Relaxed crystal structures

KCl3 (P2/m), relaxed in r2SCAN:
{"group": "P2/m", "cell": {"a": 4.595, "b": 4.257, "c": 7.755, "beta": 120.62}, "sites": [["K", "1e", 0.5, 0.5, 0], ["Cl", "1a", 0, 0, 0], ["Cl", "2m", 0.013, 0, 0.3691]]}

KCl3 (Pccm), relaxed in r2SCAN:
{"group": "Pccm", "cell": {"a": 4.65, "b": 6.331, "c": 8.524}, "sites": [["K", "2f", 0.5, 0, 0.25], ["Cl", "2a", 0, 0, 0], ["Cl", "4q", 0.3516, 0.376, 0]]}

KCl2 (C2/m), relaxed in r2SCAN:
{"group": "C2/m", "cell": {"a": 19.965, "b": 4.356, "c": 4.445, "beta": 94.46}, "sites": [["K", "4i", 0.3374, 0, 0.7865], ["Cl", "4i", 0.1791, 0, 0.7161], ["Cl", "4i", 0.0479, 0, 0.9148]]}

KCl3 (P4/mmm), relaxed in r2SCAN:
{"group": "P4/mmm", "cell": {"a": 4.094, "c": 7.653}, "sites": [["K", "1d", 0.5, 0.5, 0.5], ["Cl", "1a", 0, 0, 0], ["Cl", "2g", 0, 0, 0.3002]]}

KCl3 (P4/nmm), relaxed in r2SCAN:
{"group": "P4/nmm", "origin": 2, "cell": {"a": 5.923, "c": 7.785}, "sites": [["K", "2a", 0.75, 0.25, 0], ["Cl", "2c", 0.25, 0.25, 0.1139], ["Cl", "2c", 0.25, 0.25, 0.4729], ["Cl", "2c", 0.25, 0.25, 0.7396]]}

KCl3 (C2/m), relaxed in r2SCAN:
{"group": "C2/m", "cell": {"a": 6.241, "b": 6.154, "c": 7.812, "beta": 115}, "sites": [["K", "2b", 0, 0.5, 0], ["Cl", "2a", 0, 0, 0], ["Cl", "4i", 0.0099, 0, 0.3704]]}

KCl3 (P2/m), relaxed in r2SCAN:
{"group": "P2/m", "cell": {"a": 4.591, "b": 4.254, "c": 6.728, "beta": 95.73}, "sites": [["K", "1a", 0, 0, 0], ["Cl", "1e", 0.5, 0.5, 0], ["Cl", "2n", 0.1436, 0.5, 0.631]]}

K3Cl7 (C2/m), relaxed in r2SCAN:
{"group": "C2/m", "cell": {"a": 33.443, "b": 4.321, "c": 4.497, "beta": 90.5}, "sites": [["K", "2d", 0, 0.5, 0.5], ["K", "4i", 0.3016, 0, 0.2589], ["Cl", "2a", 0, 0, 0], ["Cl", "4i", 0.2074, 0, 0.2374], ["Cl", "4i", 0.0755, 0, 0.7136], ["Cl", "4i", 0.1305, 0, 0.4915]]}

KCl3 (R-3m), relaxed in r2SCAN:
{"group": "R-3m", "cell": {"a": 5.837, "c": 11.074}, "sites": [["K", "3a", 0, 0, 0], ["Cl", "3b", 0, 0, 0.5], ["Cl", "6c", 0, 0, 0.2926]]}
